Relaxed structures from a DFT study of Ni substituting for Al at the coincidence interface of NiAl(110) with O-terminated α-quartz SiO2(0001)

They can include metastable forms and reference structures, such as a clean host or a free molecule. Learned potentials proposed many of the starting structures, and made any amorphous part.

A periodic cell (Al91Ni93O96Si40), relaxed in r2SCAN with the first 54 atoms held:
320
Lattice="8.5906 0 0 0 20.2483 0 -0.2055 -1.1179 22.9978" pbc="T T T"
Al 0.323 1.729 0.011
Al 5.979 9.548 0.025
Al 0.394 13.598 -0.001
Ni 4.376 11.595 0.145
Ni 4.623 15.631 0.084
Ni 7.573 15.771 0.084
Al 6.074 5.73 0.183
Ni 1.766 19.882 0.2
Ni 4.412 19.917 0.238
Ni 7.407 20.069 0.189
Ni 7.306 3.6 0.286
Ni 2.131 4.267 0.263
Ni 1.568 7.398 0.301
Ni 7.726 11.599 0.334
Ni 4.506 3.777 0.377
Ni 7.671 7.635 0.387
Ni 3.167 9.546 0.438
Ni 1.755 11.624 0.533
O 2.204 10.683 20.132
Si 1.721 12.199 20.113
Si 6.151 -0.818 20.418
Si 1.805 7.101 20.401
Si 5.924 9.851 20.381
Si 6.051 14.707 20.443
Si 1.688 17.089 20.406
Si 5.831 4.633 20.533
Si 1.35 2.234 20.606
O 5.475 0.411 21.19
O 1.165 8.38 21.202
O 6.087 8.532 21.294
O 2.344 15.921 21.348
O 1.01 3.581 21.419
O 5.422 11.062 21.354
O 6.557 13.489 21.383
O 5.229 15.69 21.448
O 6.41 18.176 21.432
O 2.326 6.003 21.451
Al 2.36 9.73 21.535
O 0.728 17.831 21.503
O 6.87 3.853 21.569
O 1.46 12.817 21.64
O 1.416 0.973 21.668
O 4.889 5.296 21.715
Al -0.101 4.444 22.546
Al 3.287 5 22.596
Al 5.874 12.322 22.563
Al 5.809 16.915 22.613
Al 5.644 0.659 22.918
Al 0.334 8.46 22.94
Al 3.006 16.685 22.894
Al 0.069 16.781 22.876
Al 2.833 0.674 22.972
Al 2.891 12.56 22.989
Ni 1.487 14.754 22.977
Ni 4.7 13.732 1.824
Ni 4.665 17.789 1.835
Ni 7.37 17.812 1.76
Ni 7.427 13.736 1.923
Al 3.174 15.743 1.941
Ni 1.738 17.767 1.895
Ni 7.424 1.648 2.012
Al 0.362 3.653 2.037
Al 0.326 15.734 1.968
Al 6.061 15.758 1.976
Al 0.267 19.82 2.05
Ni 1.718 1.553 2.071
Ni 4.571 1.606 2.082
Ni 4.498 5.671 2.068
Ni 7.556 5.653 2.066
Al 6.008 7.649 2.085
Al 3.199 7.734 2.056
Ni 7.481 9.662 2.057
Al 6.046 11.709 2.071
Ni 1.755 13.708 2.103
Al 3.124 19.816 2.126
Al 6.007 19.862 2.067
Al 6.002 3.658 2.205
Ni 1.769 5.701 2.183
Ni 4.722 9.707 2.192
Al 3.116 3.589 2.253
Al 0.372 7.697 2.267
Ni 1.69 9.72 2.312
Al 0.284 11.718 2.321
Al 3.269 11.688 2.252
Al 0.257 17.767 3.901
Al 3.205 17.769 3.919
Ni 1.747 15.749 3.958
Ni 7.456 15.747 4.01
Ni 4.629 15.762 3.975
Al 6.034 17.788 3.958
Al 0.281 1.582 4.103
Al 3.14 1.576 4.143
Al 6.04 1.591 4.121
Ni 7.496 3.612 4.117
Al 0.318 5.64 4.145
Al 6.035 5.63 4.109
Ni 4.609 7.649 4.081
Ni 7.441 7.645 4.107
Al 3.219 13.743 4.08
Al 6.032 13.744 4.054
Al 0.296 13.758 4.118
Ni 1.677 19.807 4.085
Ni 4.607 19.81 4.072
Ni 7.466 19.811 4.091
Ni 1.682 3.605 4.181
Ni 4.592 3.605 4.175
Al 3.164 5.638 4.169
Ni 1.8 7.678 4.169
Al 0.288 9.698 4.219
Al 3.212 9.694 4.201
Al 6.068 9.688 4.163
Ni 1.772 11.719 4.243
Ni 4.662 11.709 4.223
Ni 7.426 11.746 4.225
Ni 1.761 17.776 5.79
Ni 7.435 17.752 5.948
Al 3.141 15.752 6.024
Ni 4.57 17.798 6.013
Ni 7.489 5.64 6.141
Al 6.032 7.647 6.132
Al 0.372 15.807 6.087
Al 6.028 15.758 6.061
Al 3.129 19.823 6.083
Al 6.034 19.807 6.098
Ni 1.669 1.567 6.188
Ni 4.603 1.603 6.152
Ni 7.5 1.554 6.188
Al 0.301 3.617 6.219
Al 3.12 3.603 6.173
Al 6.075 3.588 6.185
Ni 4.615 5.597 6.154
Ni 1.713 5.659 6.184
Al 0.311 7.677 6.159
Al 3.199 7.661 6.156
Ni 1.747 9.715 6.223
Ni 4.636 9.685 6.218
Ni 7.462 9.693 6.18
Al 0.295 11.724 6.25
Al 3.204 11.72 6.223
Al 6.054 11.748 6.248
Ni 1.755 13.726 6.151
Ni 4.606 13.749 6.158
Ni 7.479 13.765 6.174
Al 0.32 19.728 6.18
Ni 0.415 17.782 7.846
Al 2.963 17.796 7.91
Ni 4.455 15.818 8.032
Ni 7.615 15.777 8.032
Al 6.067 17.767 7.976
Al 3.144 1.571 8.115
Ni 4.545 3.586 8.143
Al 3.164 5.636 8.142
Al 6.084 5.622 8.109
Ni 1.79 7.686 8.133
Ni 7.441 7.677 8.126
Ni 4.524 19.766 8.06
Ni 7.493 19.782 8.14
Al 6.049 1.502 8.167
Al 0.282 5.687 8.232
Ni 4.608 7.655 8.153
Al 0.286 9.699 8.203
Al 3.195 9.683 8.195
Al 6.069 9.703 8.171
Al 0.359 13.726 8.172
Al 3.209 13.737 8.2
Al 5.965 13.864 8.229
Ni 1.714 -0.386 8.309
Al 0.283 1.585 8.259
Ni 1.725 3.631 8.303
Ni 7.545 3.607 8.277
Ni 1.802 11.727 8.271
Ni 4.632 11.72 8.271
Ni 1.765 15.692 8.32
Ni 7.388 11.782 8.361
Ni 4.478 17.759 9.707
Ni 7.578 17.832 9.739
Ni 6.082 15.892 9.805
Ni 1.634 17.81 9.934
Ni 4.566 1.576 10.005
Ni 1.782 5.659 10.027
Ni 4.666 5.698 9.964
Ni 4.679 9.651 10.026
Ni 7.473 13.814 9.953
Ni 1.843 1.61 10.073
Al 5.965 3.606 10.077
Ni 7.392 5.601 10.147
Ni 0.323 7.635 10.059
Ni 7.447 9.605 10.095
Ni 1.719 9.705 10.054
Ni 1.804 13.641 10.121
Ni 5.933 19.701 10.145
Ni 7.376 1.66 10.174
Al 6.081 7.666 10.221
Al 0.131 -0.371 10.343
Al 0.302 11.752 10.328
Al 0.24 15.855 10.305
Al 3.289 -0.497 10.446
Al 3.146 7.678 10.418
Al 3.255 11.613 10.359
Al 3.254 15.83 10.368
Al 3.249 3.67 10.5
Al 0.401 3.597 10.616
Al 6.041 11.733 10.576
O 4.569 12.354 11.633
Al 6.055 17.569 11.585
O 7.635 11.308 11.705
O 3.149 14.545 11.656
O 0.172 15.32 12.007
Al 5.537 0.875 12.083
Al 0.942 8.042 12.205
Al 1.369 18.348 12.155
O 0.337 -0.431 12.306
O 3.646 4.142 12.269
O 0.65 4.193 12.318
Al 5.268 5.396 12.288
O 7.075 5.596 12.302
O 2.769 7.958 12.293
O 2.923 19.203 12.507
O 7.13 1.43 12.593
O 4.645 17.192 12.598
Si 3.943 13.518 12.653
O 7.246 17.394 12.857
O 0.474 9.437 13.099
O 4.487 1.726 13.174
Si 8.353 5.195 13.185
O 4.989 6.85 13.163
Si 8.154 10.736 13.184
Si 8.2 16.184 13.215
Si 8.29 0.652 13.366
Si 4.044 18.419 13.389
Si 4.024 3.18 13.526
Si 3.828 7.837 13.543
O 5.124 14.29 13.474
O 0.63 6.614 13.695
O 2.96 12.724 13.707
O 0.998 17.221 13.656
O 5.243 19.514 13.712
O 0.406 11.97 13.829
O 0.796 1.693 13.926
O 5.301 4.194 13.955
O 4.423 9.276 13.99
O 6.815 10.406 14.001
O 7.554 15.202 14.338
O 7.648 -0.157 14.636
O 7.801 4.6 14.606
O 2.929 3.092 14.705
Si 1.765 12.185 14.691
O 3.319 17.893 14.745
O 2.988 7.196 14.771
Si 6.084 14.603 14.759
Si 5.711 9.662 14.892
Si 6.156 -0.582 15.082
Si 1.837 17.375 15.104
Si 1.73 2.103 15.174
Si 6.325 4.408 15.234
Si 1.458 6.947 15.161
O 2.04 10.775 15.462
O 6.247 13.2 15.539
O 6.293 8.32 15.596
O 1.734 15.908 15.682
O 2.223 0.707 15.817
O 0.941 8.317 15.846
O 1.517 13.301 15.834
O 5.441 15.697 15.772
O 6.135 18.262 15.841
O 5.465 0.564 15.972
O 5.849 5.711 16.04
O 5.286 10.729 16.016
O 6.229 3.09 16.128
O 1.407 5.659 16.115
O 1.181 18.488 16.054
O 0.973 2.982 16.306
Si 1.545 9.673 16.557
Si 5.729 12.142 16.65
Si 6.06 7.175 16.709
Si 1.574 14.656 16.689
Si 5.755 16.966 16.733
Si 1.714 -0.433 16.842
Si 5.677 1.818 16.959
Si 1.238 4.371 17.091
O 2.828 9.267 17.443
O 4.395 12.666 17.381
O 0.36 10.268 17.485
O 0.198 14.791 17.527
O 4.258 2.2 17.634
O 7.391 7.075 17.631
O 4.761 7.502 17.598
O 2.874 14.744 17.639
O 4.404 17.224 17.595
O 2.984 -0.806 17.75
O 0.459 0.105 17.679
O 6.927 11.949 17.696
O 7.053 16.735 17.671
O -0.116 4.642 17.945
O 2.578 4.218 18.02
O 6.762 1.425 18.066
Si 3.862 8.549 18.446
Si 3.841 13.738 18.444
Si 8.05 11.143 18.514
Si 8.141 15.899 18.52
Si 3.871 18.393 18.593
Si 3.603 3.171 18.745
Si 7.952 5.989 18.686
Si 8.046 0.752 18.755
O 0.804 16.753 19.088
O 4.816 9.606 19.201
O 0.371 12.285 19.234
O 5.107 14.42 19.16
O 5.209 19.067 19.155
O 0.653 6.564 19.432
O 0.193 1.951 19.534
O 4.849 3.886 19.505
O 3.049 7.69 19.557
O 7.329 10.215 19.625
O 2.93 13.096 19.584
O 6.742 5.65 19.697
O 7.592 -0.401 19.781
O 2.77 2.325 19.837
O 7.416 15.315 19.827
O 2.961 17.906 19.829

A periodic cell (Al91Ni93O96Si40), relaxed in r2SCAN with the first 54 atoms held:
320
Lattice="8.5906 0 0 0 20.2483 0 -0.2055 -1.1179 22.9978" pbc="T T T"
Al 0.323 1.729 0.011
Al 5.979 9.548 0.025
Al 0.394 13.598 -0.001
Ni 4.376 11.595 0.145
Ni 4.623 15.631 0.084
Ni 7.573 15.771 0.084
Al 6.074 5.73 0.183
Ni 1.766 19.882 0.2
Ni 4.412 19.917 0.238
Ni 7.407 20.069 0.189
Ni 7.306 3.6 0.286
Ni 2.131 4.267 0.263
Ni 1.568 7.398 0.301
Ni 7.726 11.599 0.334
Ni 4.506 3.777 0.377
Ni 7.671 7.635 0.387
Ni 3.167 9.546 0.438
Ni 1.755 11.624 0.533
O 2.204 10.683 20.132
Si 1.721 12.199 20.113
Si 6.151 -0.818 20.418
Si 1.805 7.101 20.401
Si 5.924 9.851 20.381
Si 6.051 14.707 20.443
Si 1.688 17.089 20.406
Si 5.831 4.633 20.533
Si 1.35 2.234 20.606
O 5.475 0.411 21.19
O 1.165 8.38 21.202
O 6.087 8.532 21.294
O 2.344 15.921 21.348
O 1.01 3.581 21.419
O 5.422 11.062 21.354
O 6.557 13.489 21.383
O 5.229 15.69 21.448
O 6.41 18.176 21.432
O 2.326 6.003 21.451
Al 2.36 9.73 21.535
O 0.728 17.831 21.503
O 6.87 3.853 21.569
O 1.46 12.817 21.64
O 1.416 0.973 21.668
O 4.889 5.296 21.715
Al -0.101 4.444 22.546
Al 3.287 5 22.596
Al 5.874 12.322 22.563
Al 5.809 16.915 22.613
Al 5.644 0.659 22.918
Al 0.334 8.46 22.94
Al 3.006 16.685 22.894
Al 0.069 16.781 22.876
Al 2.833 0.674 22.972
Al 2.891 12.56 22.989
Ni 1.487 14.754 22.977
Ni 4.699 13.731 1.826
Ni 4.668 17.788 1.828
Ni 7.373 17.813 1.772
Ni 7.424 13.737 1.918
Al 3.179 15.744 1.944
Ni 1.738 17.766 1.894
Ni 7.423 1.649 2.011
Al 0.364 3.652 2.037
Al 0.329 15.732 1.968
Al 6.056 15.758 1.979
Al 0.27 19.823 2.047
Ni 1.722 1.553 2.071
Ni 4.57 1.606 2.084
Ni 4.499 5.673 2.066
Ni 7.557 5.651 2.067
Al 6.01 7.649 2.085
Al 3.2 7.734 2.055
Ni 7.482 9.662 2.057
Al 6.048 11.709 2.071
Ni 1.76 13.709 2.103
Al 3.128 19.813 2.125
Al 6 19.863 2.067
Al 6.002 3.658 2.206
Ni 1.771 5.701 2.182
Ni 4.723 9.707 2.19
Al 3.117 3.589 2.252
Al 0.374 7.698 2.266
Ni 1.693 9.722 2.312
Al 0.284 11.718 2.32
Al 3.27 11.689 2.252
Al 0.254 17.768 3.897
Al 3.201 17.77 3.927
Ni 1.755 15.75 3.958
Ni 7.452 15.745 4.001
Ni 4.625 15.769 3.999
Al 6.042 17.789 3.963
Al 0.284 1.589 4.099
Al 3.142 1.568 4.148
Al 6.038 1.592 4.122
Ni 7.498 3.615 4.117
Al 0.322 5.64 4.143
Al 6.035 5.631 4.109
Ni 7.444 7.646 4.105
Ni 4.612 7.65 4.081
Al 0.299 13.748 4.115
Al 6.035 13.747 4.054
Al 3.221 13.755 4.084
Ni 1.695 19.806 4.08
Ni 4.598 19.807 4.085
Ni 7.457 19.814 4.07
Ni 1.688 3.607 4.181
Ni 4.591 3.602 4.174
Al 3.168 5.639 4.168
Ni 1.802 7.68 4.168
Al 0.292 9.7 4.218
Al 3.216 9.695 4.201
Al 6.069 9.688 4.161
Ni 1.78 11.722 4.244
Ni 4.663 11.715 4.221
Ni 7.426 11.742 4.226
Ni 1.681 17.782 5.792
Al 0.359 15.742 6.038
Ni 4.633 17.792 5.977
Ni 7.496 17.765 6
Ni 7.492 5.641 6.137
Al 6.036 7.647 6.13
Al 3.124 15.821 6.072
Al 6.043 15.761 6.067
Al 3.117 19.747 6.134
Al 0.309 19.812 6.117
Al 6.039 19.81 6.098
Ni 1.701 1.575 6.187
Ni 4.593 1.589 6.151
Ni 7.491 1.575 6.191
Al 0.307 3.617 6.218
Al 3.128 3.609 6.172
Al 6.071 3.589 6.183
Ni 4.619 5.6 6.155
Ni 1.716 5.66 6.183
Al 0.314 7.678 6.157
Al 3.203 7.661 6.156
Ni 1.751 9.715 6.221
Ni 4.641 9.685 6.219
Ni 7.465 9.695 6.176
Al 0.304 11.729 6.249
Al 3.213 11.717 6.224
Al 6.052 11.75 6.247
Ni 1.787 13.728 6.152
Ni 4.6 13.764 6.15
Ni 7.473 13.755 6.184
Ni 3.027 17.794 7.846
Al 0.486 17.771 7.916
Ni 4.462 15.802 8.034
Ni 7.635 15.79 8.039
Al 6.017 17.77 7.986
Al 3.157 1.585 8.119
Ni 4.553 3.595 8.143
Al 3.167 5.637 8.143
Al 6.093 5.62 8.109
Ni 1.792 7.684 8.132
Ni 7.445 7.676 8.118
Ni 4.529 19.776 8.068
Ni 7.506 19.771 8.126
Al 6.048 1.498 8.167
Al 0.284 5.685 8.228
Ni 4.613 7.655 8.154
Al 0.289 9.697 8.198
Al 3.198 9.68 8.195
Al 6.08 9.701 8.169
Al 0.381 13.74 8.17
Al 3.228 13.713 8.205
Al 5.967 13.86 8.228
Ni 1.758 -0.395 8.3
Al 0.298 1.568 8.252
Ni 1.726 3.63 8.301
Ni 7.554 3.592 8.277
Ni 1.801 11.721 8.269
Ni 4.644 11.705 8.274
Ni 1.817 15.682 8.325
Ni 7.397 11.795 8.358
Ni 4.435 17.763 9.696
Ni 7.563 17.829 9.747
Ni 6.063 15.895 9.801
Ni 7.482 13.837 9.948
Ni 1.75 17.799 9.937
Ni 4.57 1.591 10.006
Ni 1.781 5.659 10.025
Ni 4.672 5.703 9.964
Ni 4.687 9.643 10.024
Ni 1.843 1.612 10.072
Al 5.972 3.606 10.076
Ni 7.401 5.591 10.145
Ni 0.321 7.632 10.057
Ni 7.455 9.61 10.092
Ni 1.718 9.702 10.051
Ni 1.816 13.632 10.121
Ni 5.919 19.689 10.141
Ni 7.376 1.643 10.172
Al 6.097 7.663 10.22
Al 0.16 -0.372 10.325
Al 0.304 11.755 10.324
Al 0.29 15.864 10.303
Al 3.305 -0.48 10.445
Al 3.147 7.676 10.416
Al 3.259 11.604 10.358
Al 3.309 15.794 10.363
Al 3.252 3.676 10.499
Al 0.402 3.596 10.615
Al 6.045 11.732 10.571
O 4.577 12.339 11.635
Al 5.98 17.544 11.581
O 7.637 11.316 11.703
O 3.155 14.525 11.658
O 0.181 15.32 11.999
Al 5.527 0.871 12.079
Al 0.941 8.04 12.203
Al 1.362 18.343 12.15
O 0.333 -0.436 12.289
O 3.645 4.143 12.269
O 0.648 4.188 12.32
Al 5.266 5.397 12.287
O 7.073 5.592 12.302
O 2.768 7.957 12.291
O 2.913 19.196 12.513
O 7.128 1.422 12.572
Si 3.946 13.5 12.657
O 4.626 17.171 12.659
O 7.239 17.391 12.794
O 0.474 9.437 13.094
O 4.49 1.728 13.176
Si 8.352 5.192 13.185
O 4.988 6.85 13.164
Si 8.154 10.737 13.181
Si 8.188 16.19 13.194
Si 8.285 0.646 13.351
Si 4.025 18.42 13.413
Si 4.022 3.181 13.526
Si 3.826 7.836 13.543
O 5.123 14.277 13.478
O 0.628 6.612 13.693
O 2.962 12.708 13.709
O 0.974 17.23 13.658
O 5.228 19.516 13.718
O 0.404 11.968 13.831
O 0.788 1.686 13.919
O 5.296 4.195 13.958
O 4.42 9.276 13.99
O 6.813 10.402 13.993
O 7.539 15.219 14.323
O 7.641 -0.165 14.618
O 7.799 4.598 14.606
O 2.922 3.086 14.7
Si 1.763 12.18 14.693
O 2.986 7.196 14.769
Si 6.081 14.603 14.759
O 3.288 17.916 14.771
Si 5.71 9.663 14.889
Si 6.153 -0.586 15.08
Si 1.808 17.38 15.111
Si 1.722 2.097 15.169
Si 6.323 4.408 15.235
Si 1.456 6.944 15.16
O 2.036 10.77 15.465
O 6.261 13.205 15.542
O 6.291 8.322 15.598
O 1.719 15.909 15.681
O 2.214 0.698 15.809
O 0.939 8.313 15.847
O 1.518 13.3 15.832
O 5.436 15.693 15.775
O 6.135 18.255 15.833
O 5.472 0.559 15.979
O 5.849 5.712 16.041
O 5.287 10.735 16.009
O 6.227 3.088 16.127
O 1.407 5.654 16.11
O 1.148 18.485 16.066
O 0.969 2.977 16.302
Si 1.542 9.668 16.559
Si 5.733 12.145 16.648
Si 6.06 7.175 16.71
Si 1.572 14.656 16.688
Si 5.755 16.964 16.732
Si 1.704 -0.436 16.842
Si 5.677 1.818 16.962
Si 1.236 4.366 17.087
O 2.828 9.263 17.444
O 4.398 12.672 17.376
O 0.358 10.264 17.488
O 0.197 14.786 17.53
O 4.255 2.198 17.632
O 7.392 7.075 17.631
O 4.761 7.5 17.6
O 2.874 14.747 17.634
O 4.407 17.225 17.597
O 2.976 -0.812 17.745
O 0.456 0.116 17.681
O 6.926 11.945 17.698
O 7.055 16.733 17.668
O -0.117 4.641 17.942
O 2.575 4.215 18.017
O 6.757 1.432 18.073
Si 3.863 8.548 18.447
Si 3.841 13.74 18.441
Si 8.05 11.141 18.515
Si 8.142 15.897 18.52
Si 3.87 18.394 18.592
Si 3.602 3.171 18.744
Si 7.953 5.988 18.685
Si 8.042 0.756 18.759
O 0.804 16.751 19.088
O 4.817 9.606 19.201
O 0.371 12.283 19.235
O 5.106 14.42 19.16
O 5.206 19.071 19.155
O 0.654 6.563 19.431
O 0.189 1.954 19.539
O 4.847 3.886 19.504
O 3.05 7.69 19.559
O 7.33 10.214 19.628
O 2.928 13.095 19.578
O 6.743 5.649 19.696
O 7.592 -0.401 19.781
O 2.769 2.323 19.835
O 7.415 15.315 19.827
O 2.961 17.906 19.829

A periodic cell (Al91Ni93O96Si40, net moment 0.4 μB), relaxed in r2SCAN with the first 54 atoms held:
320
Lattice="8.5906 0 0 0 20.2483 0 -0.2055 -1.1179 22.9978" pbc="T T T"
Al 0.323 1.729 0.011
Al 5.979 9.548 0.025
Al 0.394 13.598 -0.001
Ni 4.376 11.595 0.145
Ni 4.623 15.631 0.084
Ni 7.573 15.771 0.084
Al 6.074 5.73 0.183
Ni 1.766 19.882 0.2
Ni 4.412 19.917 0.238
Ni 7.407 20.069 0.189
Ni 7.306 3.6 0.286
Ni 2.131 4.267 0.263
Ni 1.568 7.398 0.301
Ni 7.726 11.599 0.334
Ni 4.506 3.777 0.377
Ni 7.671 7.635 0.387
Ni 3.167 9.546 0.438
Ni 1.755 11.624 0.533
O 2.204 10.683 20.132
Si 1.721 12.199 20.113
Si 6.151 -0.818 20.418
Si 1.805 7.101 20.401
Si 5.924 9.851 20.381
Si 6.051 14.707 20.443
Si 1.688 17.089 20.406
Si 5.831 4.633 20.533
Si 1.35 2.234 20.606
O 5.475 0.411 21.19
O 1.165 8.38 21.202
O 6.087 8.532 21.294
O 2.344 15.921 21.348
O 1.01 3.581 21.419
O 5.422 11.062 21.354
O 6.557 13.489 21.383
O 5.229 15.69 21.448
O 6.41 18.176 21.432
O 2.326 6.003 21.451
Al 2.36 9.73 21.535
O 0.728 17.831 21.503
O 6.87 3.853 21.569
O 1.46 12.817 21.64
O 1.416 0.973 21.668
O 4.889 5.296 21.715
Al -0.101 4.444 22.546
Al 3.287 5 22.596
Al 5.874 12.322 22.563
Al 5.809 16.915 22.613
Al 5.644 0.659 22.918
Al 0.334 8.46 22.94
Al 3.006 16.685 22.894
Al 0.069 16.781 22.876
Al 2.833 0.674 22.972
Al 2.891 12.56 22.989
Ni 1.487 14.754 22.977
Ni 4.699 13.732 1.824
Ni 4.661 17.788 1.835
Ni 7.375 17.811 1.769
Ni 7.426 13.738 1.918
Al 3.174 15.744 1.942
Ni 1.737 17.769 1.904
Ni 7.421 1.65 2.009
Al 0.362 3.655 2.035
Al 0.328 15.735 1.968
Al 6.058 15.759 1.977
Al 0.269 19.822 2.047
Ni 1.722 1.561 2.066
Ni 4.57 1.607 2.079
Ni 4.494 5.674 2.064
Ni 7.556 5.652 2.064
Al 6.008 7.648 2.088
Al 3.202 7.735 2.059
Ni 7.48 9.662 2.059
Al 6.047 11.709 2.068
Ni 1.757 13.705 2.098
Al 3.125 19.815 2.124
Al 6.003 19.862 2.062
Al 6.001 3.661 2.206
Ni 1.775 5.701 2.187
Ni 4.723 9.707 2.192
Al 3.269 11.686 2.25
Al 3.124 3.593 2.257
Al 0.371 7.697 2.267
Ni 1.691 9.719 2.311
Al 0.283 11.716 2.319
Al 0.269 17.768 3.918
Al 3.187 17.772 3.941
Al 6.033 13.744 4.047
Ni 1.751 15.746 3.955
Ni 7.457 15.749 4.002
Ni 4.621 15.77 3.981
Al 6.038 17.788 3.962
Al 0.278 1.592 4.095
Al 3.144 1.581 4.14
Al 6.038 1.599 4.117
Ni 7.483 3.618 4.125
Al 0.327 5.641 4.133
Al 6.031 5.634 4.109
Ni 4.613 7.649 4.097
Ni 7.439 7.646 4.113
Al 0.296 13.746 4.111
Al 3.221 13.743 4.077
Ni 1.687 19.808 4.078
Ni 4.602 19.809 4.065
Ni 7.457 19.812 4.066
Ni 1.681 3.604 4.171
Ni 4.608 3.611 4.192
Al 3.171 5.639 4.177
Ni 1.804 7.68 4.166
Al 0.289 9.697 4.219
Al 3.215 9.692 4.201
Al 6.067 9.678 4.164
Ni 1.776 11.713 4.239
Ni 4.667 11.707 4.216
Ni 7.421 11.736 4.22
Ni 1.722 17.795 5.885
Al 0.358 15.745 6.042
Al 3.139 15.755 6.033
Al 6.034 15.757 6.047
Ni 4.571 17.797 5.998
Ni 7.492 17.758 5.98
Ni 4.62 1.622 6.143
Ni 7.534 5.656 6.082
Ni 1.771 13.71 6.145
Al 0.29 19.812 6.112
Al 3.14 19.827 6.08
Al 6.034 19.811 6.08
Ni 1.68 1.581 6.182
Ni 7.471 1.594 6.183
Al 0.305 3.621 6.209
Al 3.115 3.611 6.163
Ni 4.595 5.605 6.17
Ni 1.71 5.663 6.188
Al 6.031 7.596 6.167
Al 0.319 7.683 6.154
Al 3.195 7.661 6.165
Ni 1.753 9.713 6.222
Ni 4.645 9.668 6.215
Ni 7.453 9.676 6.177
Al 0.295 11.715 6.242
Al 3.213 11.708 6.218
Al 6.052 11.734 6.244
Ni 4.613 13.743 6.152
Ni 7.465 13.745 6.174
Al 6.081 3.663 6.25
Ni 4.487 15.791 8.029
Ni 7.592 15.761 8.027
Al 0.357 17.775 7.955
Al 3.082 17.799 7.956
Al 6.033 17.762 7.96
Al 3.152 1.589 8.105
Ni 4.509 3.604 8.139
Al 3.171 5.641 8.139
Ni 6.137 5.602 8.071
Ni 1.773 7.668 8.141
Ni 7.439 7.695 8.108
Ni 4.549 19.788 8.054
Ni 7.471 19.792 8.13
Al 6.04 1.526 8.159
Al 0.286 1.579 8.246
Al 0.203 5.686 8.219
Ni 4.619 7.638 8.166
Al 0.284 9.686 8.2
Al 3.199 9.655 8.194
Al 6.073 9.702 8.175
Al 0.371 13.727 8.155
Al 3.217 13.721 8.195
Al 5.963 13.83 8.238
Ni 1.722 19.844 8.224
Ni 1.717 3.639 8.292
Ni 7.582 3.584 8.277
Ni 1.803 11.711 8.261
Ni 4.63 11.696 8.267
Ni 7.401 11.779 8.346
Ni 1.783 15.708 8.285
Ni 6.076 15.839 9.845
Ni 4.554 17.758 9.76
Ni 7.469 17.83 9.792
Ni 4.702 5.712 9.919
Ni 7.498 13.813 9.945
Ni 4.56 1.596 9.998
Al 5.971 3.633 10
Ni 1.746 5.653 9.995
Ni 4.678 9.639 10.027
Ni 1.682 17.816 9.953
Ni 1.844 1.588 10.061
Ni 0.294 7.627 10.058
Ni 7.452 9.62 10.107
Ni 1.718 9.691 10.05
Ni 1.801 13.651 10.107
Ni 7.364 1.653 10.15
Ni 7.375 5.588 10.186
Al 6.117 7.655 10.179
Ni 5.923 19.735 10.169
Al 0.121 -0.385 10.341
Al 0.311 11.757 10.32
Al 3.294 15.818 10.349
Al 0.246 15.868 10.312
Al 3.303 -0.5 10.427
Al 3.148 7.648 10.405
Al 3.252 11.607 10.35
Al 3.251 3.699 10.476
Al 0.399 3.584 10.609
Al 6.037 11.747 10.555
O 4.568 12.347 11.623
O 3.155 14.54 11.645
O 7.638 11.278 11.682
Al 6.004 17.515 11.66
O 0.192 15.344 12.017
Al 5.54 0.887 12.087
O 3.657 4.148 12.249
Al 0.933 8.021 12.2
Al 1.365 18.368 12.176
O 0.314 -0.425 12.308
O 0.65 4.175 12.314
Al 5.254 5.394 12.252
O 7.071 5.57 12.284
O 2.763 7.941 12.276
O 2.91 19.208 12.546
O 7.112 1.45 12.639
Si 3.945 13.513 12.645
O 4.609 17.172 12.685
O 7.229 17.38 12.894
O 4.991 6.845 13.139
O 0.479 9.421 13.093
O 4.454 1.724 13.15
Si 8.35 5.178 13.175
Si 8.156 10.719 13.17
Si 8.208 16.184 13.234
Si 8.278 0.657 13.379
Si 4.022 18.431 13.438
Si 4.017 3.184 13.513
Si 3.826 7.825 13.525
O 5.129 14.279 13.469
O 0.624 6.603 13.684
O 2.957 12.72 13.695
O 0.991 17.237 13.677
O 5.239 19.514 13.729
O 0.404 11.958 13.811
O 0.797 1.688 13.93
O 5.295 4.186 13.948
O 4.419 9.264 13.977
O 6.813 10.393 13.984
O 7.562 15.183 14.342
O 7.652 -0.164 14.649
O 7.794 4.596 14.598
O 2.922 3.099 14.693
Si 1.759 12.182 14.678
O 2.988 7.179 14.751
Si 6.084 14.598 14.757
O 3.298 17.929 14.804
Si 5.707 9.655 14.878
Si 6.158 -0.583 15.094
Si 1.817 17.39 15.133
Si 1.732 2.102 15.174
Si 6.318 4.405 15.226
Si 1.458 6.94 15.151
O 2.035 10.776 15.457
O 6.24 13.199 15.543
O 6.29 8.316 15.59
O 1.717 15.917 15.698
O 2.227 0.706 15.819
O 0.949 8.313 15.835
O 1.508 13.305 15.814
O 5.441 15.7 15.763
O 6.133 18.266 15.86
O 5.466 0.57 15.975
O 5.844 5.711 16.029
O 5.282 10.726 15.998
O 6.229 3.094 16.13
O 1.404 5.656 16.108
O 1.149 18.494 16.082
O 0.977 2.981 16.308
Si 1.549 9.669 16.551
Si 5.728 12.131 16.647
Si 6.058 7.171 16.704
Si 1.573 14.649 16.687
Si 5.755 16.96 16.736
Si 1.713 -0.427 16.851
Si 5.677 1.823 16.962
Si 1.239 4.371 17.09
O 2.835 9.264 17.434
O 4.399 12.645 17.395
O 0.366 10.255 17.488
O 0.205 14.773 17.54
O 4.255 2.204 17.632
O 7.391 7.07 17.625
O 4.762 7.498 17.597
O 2.884 14.728 17.621
O 4.409 17.211 17.607
O 2.987 -0.813 17.747
O 0.47 0.129 17.693
O 6.933 11.93 17.683
O 7.059 16.718 17.664
O -0.114 4.641 17.945
O 2.578 4.224 18.02
O 6.758 1.43 18.07
Si 3.864 8.547 18.444
Si 3.845 13.729 18.443
Si 8.055 11.134 18.511
Si 8.146 15.89 18.522
Si 3.874 18.388 18.595
Si 3.601 3.174 18.744
Si 7.952 5.989 18.684
Si 8.042 0.76 18.762
O 0.806 16.748 19.088
O 4.817 9.604 19.201
O 0.372 12.278 19.232
O 5.109 14.416 19.159
O 5.21 19.066 19.155
O 0.65 6.565 19.433
O 0.18 1.961 19.547
O 4.846 3.885 19.507
O 3.047 7.69 19.554
O 7.33 10.212 19.626
O 2.926 13.101 19.585
O 6.741 5.649 19.694
O 7.592 -0.4 19.781
O 2.766 2.323 19.831
O 7.417 15.315 19.831
O 2.961 17.907 19.831
